Relaxed structures from a DFT study of Cl on O's site in amorphous Ga-Zn oxide (Ga:Zn = 2:1)

They can include metastable forms and reference structures, such as a clean host or a free molecule. Learned potentials proposed many of the starting structures, and made any amorphous part.

A periodic cell (ClGa48O95Zn24, charge -1), relaxed in r2SCAN:
168
Lattice="12.6909 0 0 0 12.6909 0 0 0 12.6909" pbc="T T T"
O 5.962 4.755 0.003
Ga 10.765 2.004 0.064
Ga 10.416 11.463 0.24
O 3.241 6.144 0.263
O 5.348 9.251 0.311
O 4.039 2.248 0.407
O 8.198 9.87 0.36
Ga 7.88 0.776 0.503
Ga 5.663 3.014 0.507
O 11.451 0.242 0.637
O 7.286 7.352 0.637
Ga 7.47 5.548 0.65
Ga 8.935 8.211 0.716
Zn 0.866 10.284 0.807
Ga 2.361 2.775 0.928
O 1.186 4.218 0.852
O 9.099 2.012 1.019
O 2.545 9.16 0.973
O 3.701 12.029 0.979
Ga 4.072 10.261 1.143
O 12.293 8.866 1.393
O 11.554 5.732 1.546
O 1.566 1.334 1.801
O 11.496 2.556 1.881
Ga 0.178 7.149 1.884
Zn 5.872 8.161 1.944
O 10.045 10.685 1.909
O 7.27 12.352 1.905
Ga 12.388 4.118 1.952
Ga 3.233 5.72 2.028
Ga 8.145 10.684 2.171
Ga 12.409 0.547 2.339
O 6.117 3.055 2.34
O 0.541 11.492 2.334
Ga 2.835 0.152 2.449
O 8.051 5.364 2.375
O 9.646 8.021 2.385
O 3.302 3.914 2.468
O 1.811 6.734 2.662
Zn 9.736 1.971 2.835
O 4.609 6.836 2.761
Ga 11.069 9.165 2.771
O 7.078 9.32 2.928
O 4.324 9.774 2.927
Zn 2.925 8.388 2.979
O 4.322 1.082 3.081
Zn 5.991 0.118 3.24
O 10.706 0.409 3.271
Ga 7.344 4.004 3.329
Ga 4.524 2.878 3.381
Zn 9.012 6.625 3.602
O 0.12 4.24 3.705
O 12.003 7.539 3.682
O 2.559 11.871 3.982
O 8.513 2.792 4.066
Ga 0.92 10.837 4.058
O 8.569 10.998 4.104
O 0.414 1.012 4.168
O 1.602 9.105 4.224
O 11.553 10.276 4.219
Ga 10.269 11.664 4.238
Zn 5.199 6.178 4.449
O 10.011 5.268 4.528
Ga 12.651 2.682 4.636
Zn 11.8 5.718 4.596
Ga 7.737 9.428 4.646
Zn 4.112 10.861 4.575
O 6.636 4.912 4.759
O 5.048 2.881 5.107
O 8.475 7.822 5.085
Ga 0.519 7.93 5.099
O 5.59 12.238 5.056
Ga 9.474 3.759 5.346
O 3.521 5.405 5.445
O 10.959 2.638 5.485
Zn 1.619 0.396 5.63
O 0.65 6.185 5.692
O 1.182 3.123 5.925
Ga 1.869 4.844 5.934
O 0.84 11.225 5.92
Zn 4.792 1.23 6.043
O 10.484 12.195 6.033
O 5.368 7.2 6.107
O 6.691 9.822 6.13
Ga 6.452 3.698 6.233
O 3.762 9.826 6.158
Zn 11.782 10.386 6.448
Ga 10.94 1.186 6.619
Ga 6.367 11.599 6.632
O 3.155 0.626 6.682
O 12.621 8.64 6.709
Ga 5.194 8.89 6.714
O 8.373 4.039 6.765
Ga 9.16 7.966 6.793
O 9.753 9.691 6.775
Ga 4.342 5.945 7.013
O 6.466 2 7.058
Zn 2.093 10.242 7.074
O 7.978 12.315 7.067
O 0.002 1.086 7.222
O 10.489 6.731 7.185
O 5.548 4.674 7.571
Ga 9.5 11.342 7.551
Ga 0.889 2.864 7.825
O 2.015 4.49 7.777
Zn 9.03 5.411 7.923
Ga 7.874 1.304 7.966
O 9.725 1.491 7.977
O 5.233 11.672 8.038
Ga 11.878 7.637 8.075
O 8.071 7.22 8.153
O 3.378 6.74 8.333
O 11.505 11.261 8.274
Zn 3.13 0.507 8.581
O 11.975 3.449 8.567
O 5.373 8.666 8.574
O 2.076 9.087 8.631
Ga 0.096 12.566 8.648
O 1.702 11.702 8.812
O 1.938 1.976 9.024
Ga 1.912 5.841 8.99
O 0.207 6.463 9.038
Ga 6.676 7.564 9.296
Ga 3.66 8.415 9.327
O 9.087 11.033 9.346
Ga 5.918 4.405 9.37
Zn 10.832 2.131 9.477
O 7.538 3.635 9.614
Zn 11.677 5.021 9.572
O 11.05 8.413 9.588
O 7.356 0.774 9.655
O 9.722 5.484 9.765
Ga 5.034 11.389 9.811
Zn 10.845 10.369 9.881
O 12.094 0.754 10.079
O 5.878 6.103 10.087
Ga 1.904 10.313 10.073
O 4.77 3.289 10.244
Zn 9.422 7.505 10.193
O 4.29 0.365 10.309
Zn 2.851 3.089 10.284
O 3.764 10.188 10.34
Zn 5.86 1.691 10.444
Ga 8.067 11.995 10.466
O 2.08 4.918 10.591
Ga 8.871 4.07 10.74
O 7.625 8.353 10.66
O 3.537 7.53 10.91
O 6.509 11.046 10.908
O 9.883 2.6 11.078
O 1.146 9.178 11.334
Ga 0.161 1.655 11.543
O 11.91 4.947 11.528
Zn 4.643 6.015 11.633
Zn 12.002 8.528 11.699
O 11.154 10.324 11.749
O 1.94 2.137 11.795
Ga 6.792 9.478 11.895
Cl 1.333 11.962 11.874
Ga 1.004 5.266 12.016
Zn 3.474 0.595 12.082
O 8.905 12.351 12.095
O 10.197 7.51 12.181
O 6.571 1.683 12.318
Ga 2.359 7.914 12.254
O 8.971 4.969 12.397
Ga 10.664 5.751 12.589
O 0.709 6.996 12.627

A periodic cell (ClGa48O95Zn24, charge -1), relaxed in HSE06:
168
Lattice="12.6909 0 0 0 12.6909 0 0 0 12.6909" pbc="T T T"
O 5.974 4.754 0.01
Ga 10.775 1.995 0.067
Ga 10.413 11.464 0.236
O 3.244 6.15 0.261
O 5.356 9.265 0.31
O 4.043 2.257 0.398
O 8.195 9.864 0.363
Ga 7.883 0.774 0.501
Ga 5.665 3.017 0.511
O 11.448 0.232 0.648
O 7.292 7.348 0.647
Ga 7.477 5.548 0.658
Ga 8.932 8.212 0.726
O 1.192 4.206 0.843
Zn 0.881 10.293 0.829
Ga 2.366 2.767 0.923
O 9.11 1.995 1.015
O 2.55 9.162 0.965
O 3.686 12.021 0.981
Ga 4.073 10.259 1.141
O 12.299 8.87 1.389
O 11.574 5.724 1.542
O 1.575 1.333 1.803
O 11.499 2.554 1.874
Ga 12.399 4.106 1.943
Ga 0.184 7.153 1.878
Zn 5.873 8.169 1.944
O 10.041 10.679 1.898
O 7.28 12.354 1.908
Ga 3.237 5.724 2.021
Ga 8.148 10.686 2.169
Ga 12.41 0.544 2.344
O 6.117 3.062 2.341
O 8.047 5.363 2.382
O 9.652 8.025 2.388
O 0.545 11.495 2.351
Ga 2.839 0.154 2.452
O 3.314 3.92 2.462
O 1.813 6.734 2.649
Zn 9.741 1.963 2.83
O 4.605 6.837 2.766
Ga 11.071 9.17 2.763
O 7.083 9.327 2.929
O 4.325 9.774 2.919
Zn 2.925 8.386 2.98
O 4.328 1.085 3.069
Zn 6.003 0.132 3.245
O 10.715 0.406 3.281
Ga 7.341 4.006 3.333
Ga 4.525 2.878 3.376
Zn 9.017 6.626 3.609
O 0.115 4.221 3.696
O 12.012 7.544 3.669
O 2.564 11.872 3.981
O 8.523 2.806 4.055
Ga 0.929 10.835 4.064
O 8.581 10.992 4.099
O 0.423 1.022 4.165
O 1.6 9.103 4.229
O 11.552 10.273 4.213
Ga 10.275 11.661 4.241
O 10.019 5.273 4.54
Zn 5.176 6.165 4.459
Ga 12.646 2.68 4.645
Zn 11.813 5.715 4.556
Ga 7.744 9.43 4.641
Zn 4.119 10.86 4.57
O 6.623 4.904 4.756
O 5.053 2.875 5.097
O 8.474 7.829 5.088
Ga 0.51 7.933 5.097
O 5.597 12.238 5.055
Ga 9.476 3.763 5.343
O 10.951 2.63 5.484
O 3.514 5.388 5.47
Zn 1.621 0.393 5.632
O 0.652 6.189 5.669
O 1.16 3.135 5.937
Ga 1.857 4.848 5.947
O 0.845 11.219 5.919
Zn 4.795 1.232 6.043
O 10.481 12.194 6.033
O 5.342 7.196 6.111
O 6.686 9.818 6.115
Ga 6.452 3.699 6.234
O 3.778 9.828 6.154
Zn 11.782 10.385 6.452
Ga 10.935 1.184 6.62
Ga 6.37 11.589 6.625
O 3.156 0.634 6.687
O 12.603 8.629 6.704
Ga 5.2 8.884 6.714
O 8.372 4.047 6.754
Ga 9.147 7.969 6.797
O 9.743 9.689 6.782
O 6.477 2.001 7.048
Ga 4.338 5.938 7.027
Zn 2.115 10.247 7.069
O 7.976 12.307 7.062
O 12.682 1.084 7.227
O 10.469 6.739 7.2
Ga 9.498 11.341 7.546
O 5.548 4.67 7.574
Ga 0.872 2.87 7.832
O 1.989 4.498 7.782
Zn 9.016 5.418 7.93
Ga 7.871 1.29 7.959
O 9.718 1.484 7.972
O 5.253 11.659 8.037
O 8.049 7.22 8.141
Ga 11.861 7.636 8.075
O 3.37 6.73 8.343
O 11.5 11.263 8.271
Zn 3.108 0.517 8.587
O 11.963 3.447 8.576
O 5.37 8.651 8.568
O 2.094 9.092 8.622
Ga 0.088 12.562 8.647
O 1.692 11.702 8.821
O 1.935 1.994 9.019
Ga 1.898 5.845 8.993
O 0.196 6.464 9.026
Ga 6.674 7.563 9.299
Ga 3.663 8.408 9.327
O 9.085 11.052 9.339
Ga 5.921 4.406 9.373
Zn 10.825 2.119 9.48
O 7.542 3.659 9.63
Zn 11.673 5.022 9.579
O 11.039 8.412 9.586
O 7.357 0.779 9.651
O 9.717 5.487 9.774
Ga 5.037 11.388 9.804
Zn 10.827 10.361 9.873
O 12.106 0.758 10.075
O 5.87 6.104 10.079
Ga 1.913 10.307 10.065
O 4.772 3.288 10.231
Zn 9.425 7.499 10.214
O 4.293 0.357 10.308
Zn 2.849 3.1 10.286
O 3.768 10.189 10.325
Zn 5.856 1.687 10.455
Ga 8.063 12.001 10.461
O 2.068 4.927 10.593
O 7.618 8.347 10.664
Ga 8.877 4.075 10.752
O 3.543 7.542 10.916
O 6.514 11.041 10.895
O 9.894 2.614 11.084
O 1.153 9.17 11.316
Ga 0.171 1.644 11.544
O 11.912 4.956 11.536
Zn 4.649 6.024 11.636
Zn 12.005 8.549 11.714
O 11.144 10.331 11.742
O 1.947 2.122 11.793
Ga 6.796 9.485 11.894
Cl 1.326 11.949 11.874
Ga 1.002 5.27 12.022
Zn 3.467 0.589 12.082
O 8.896 12.344 12.093
O 10.196 7.509 12.197
Ga 2.357 7.918 12.249
O 6.575 1.686 12.329
O 8.978 4.975 12.407
Ga 10.668 5.753 12.597
O 0.715 6.998 12.627
